Relaxed surfaces of ZrGe (Pnma)

Miller indices refer to the conventional cell with roughly a = 7.1 Å, b = 3.9 Å, c = 5.4 Å. A slab's termination, or an adsorbate's site, needn't be the most stable one. Unless it was free, the lattice is the bulk crystal's, which may come from another functional.

A (001) slab (8 Ge and 8 Zr atoms), relaxed in r2SCAN:
16
Lattice="3.9159 0 0 0 7.1032 0 0 0 24.3951" pbc="T T F"
Ge 2.937 3.824 7.58
Zr 0.979 5.653 7.687
Ge 2.937 0.368 8.399
Zr 0.979 2.318 8.805
Zr 2.937 4.858 10.231
Ge 0.979 6.777 10.344
Zr 2.937 1.272 11.423
Ge 0.979 3.231 11.377
Ge 2.937 3.872 13.018
Zr 0.979 5.831 12.972
Ge 2.937 0.326 14.052
Zr 0.979 2.245 14.164
Zr 2.937 4.786 15.59
Ge 0.979 6.735 15.996
Zr 2.937 1.451 16.708
Ge 0.979 3.279 16.815

A (001) slab with H added as an adsorbate (16 Ge, 1 H and 16 Zr atoms), relaxed in r2SCAN with the first 16 atoms held:
33
Lattice="-7.8319 0 0 -3.9159 -7.1032 0 0 0 24.3951" pbc="T T F"
Ge -8.811 -3.279 6.33
Ge -4.895 -3.279 6.33
Zr -6.853 -1.451 6.437
Zr -2.937 -1.451 6.437
Ge -8.811 -6.735 7.149
Ge -4.895 -6.735 7.149
Zr -6.853 -4.786 7.555
Zr -2.937 -4.786 7.555
Zr -8.811 -2.245 8.981
Zr -4.895 -2.245 8.981
Ge -6.853 -0.326 9.094
Ge -2.937 -0.326 9.094
Ge -6.853 -3.872 10.127
Ge -2.937 -3.872 10.127
Zr -8.811 -5.831 10.173
Zr -4.895 -5.831 10.173
Zr -6.855 -1.284 11.69
Zr -2.935 -1.284 11.69
Ge -4.895 -3.237 11.772
Ge -8.811 -3.191 11.865
Ge -8.811 -6.781 12.783
Ge -4.895 -6.784 12.804
Zr -6.861 -4.847 12.905
Zr -2.929 -4.847 12.905
Zr -4.895 -2.384 14.35
Zr -8.811 -2.229 14.534
Ge -6.755 -0.346 14.592
Ge -3.035 -0.346 14.592
Zr -4.895 -5.848 15.498
Zr -8.811 -5.627 15.451
Ge -6.808 -3.877 15.595
Ge -2.982 -3.877 15.595
H -0.979 -0.765 16.104

A (001) slab with H added as an adsorbate (16 Ge, 1 H and 16 Zr atoms), relaxed in r2SCAN with the first 16 atoms held:
33
Lattice="-7.8319 0 0 -3.9159 -7.1032 0 0 0 24.3951" pbc="T T F"
Ge -8.811 -3.279 6.33
Ge -4.895 -3.279 6.33
Zr -6.853 -1.451 6.437
Zr -2.937 -1.451 6.437
Ge -8.811 -6.735 7.149
Ge -4.895 -6.735 7.149
Zr -6.853 -4.786 7.555
Zr -2.937 -4.786 7.555
Zr -8.811 -2.245 8.981
Zr -4.895 -2.245 8.981
Ge -6.853 -0.326 9.094
Ge -2.937 -0.326 9.094
Ge -6.853 -3.872 10.127
Ge -2.937 -3.872 10.127
Zr -8.811 -5.831 10.173
Zr -4.895 -5.831 10.173
Zr -6.851 -1.278 11.702
Zr -2.938 -1.278 11.702
Ge -8.811 -3.233 11.783
Ge -4.895 -3.215 11.793
Ge -8.811 -6.781 12.825
Ge -4.895 -6.791 12.809
Zr -6.838 -4.853 12.897
Zr -2.952 -4.853 12.897
Zr -8.811 -2.336 14.349
Zr -4.895 -2.313 14.397
Ge -6.876 -0.363 14.679
Ge -2.914 -0.362 14.679
Zr -4.895 -5.653 15.467
Ge -6.863 -3.858 15.548
Ge -2.926 -3.858 15.548
Zr -8.811 -5.755 15.57
H -8.81 -7.089 16.928

A (001) slab (16 Ge and 16 Zr atoms), relaxed in r2SCAN with the first 16 atoms held:
32
Lattice="-7.8319 0 0 -3.9159 -7.1032 0 0 0 24.3951" pbc="T T F"
Ge -8.811 -3.279 6.33
Ge -4.895 -3.279 6.33
Zr -6.853 -1.451 6.437
Zr -2.937 -1.451 6.437
Ge -8.811 -6.735 7.149
Ge -4.895 -6.735 7.149
Zr -6.853 -4.786 7.555
Zr -2.937 -4.786 7.555
Zr -8.811 -2.245 8.981
Zr -4.895 -2.245 8.981
Ge -6.853 -0.326 9.094
Ge -2.937 -0.326 9.094
Ge -6.853 -3.872 10.127
Ge -2.937 -3.872 10.127
Zr -8.811 -5.831 10.173
Zr -4.895 -5.831 10.173
Zr -6.853 -1.275 11.721
Zr -2.937 -1.275 11.721
Ge -8.811 -3.233 11.767
Ge -4.895 -3.234 11.766
Ge -8.811 -6.781 12.802
Ge -4.895 -6.782 12.801
Zr -6.853 -4.862 12.912
Zr -2.936 -4.862 12.912
Zr -8.811 -2.321 14.336
Zr -4.895 -2.322 14.336
Ge -6.852 -0.374 14.749
Ge -2.938 -0.374 14.749
Zr -8.811 -5.657 15.457
Zr -4.895 -5.658 15.456
Ge -6.852 -3.829 15.56
Ge -2.938 -3.829 15.56
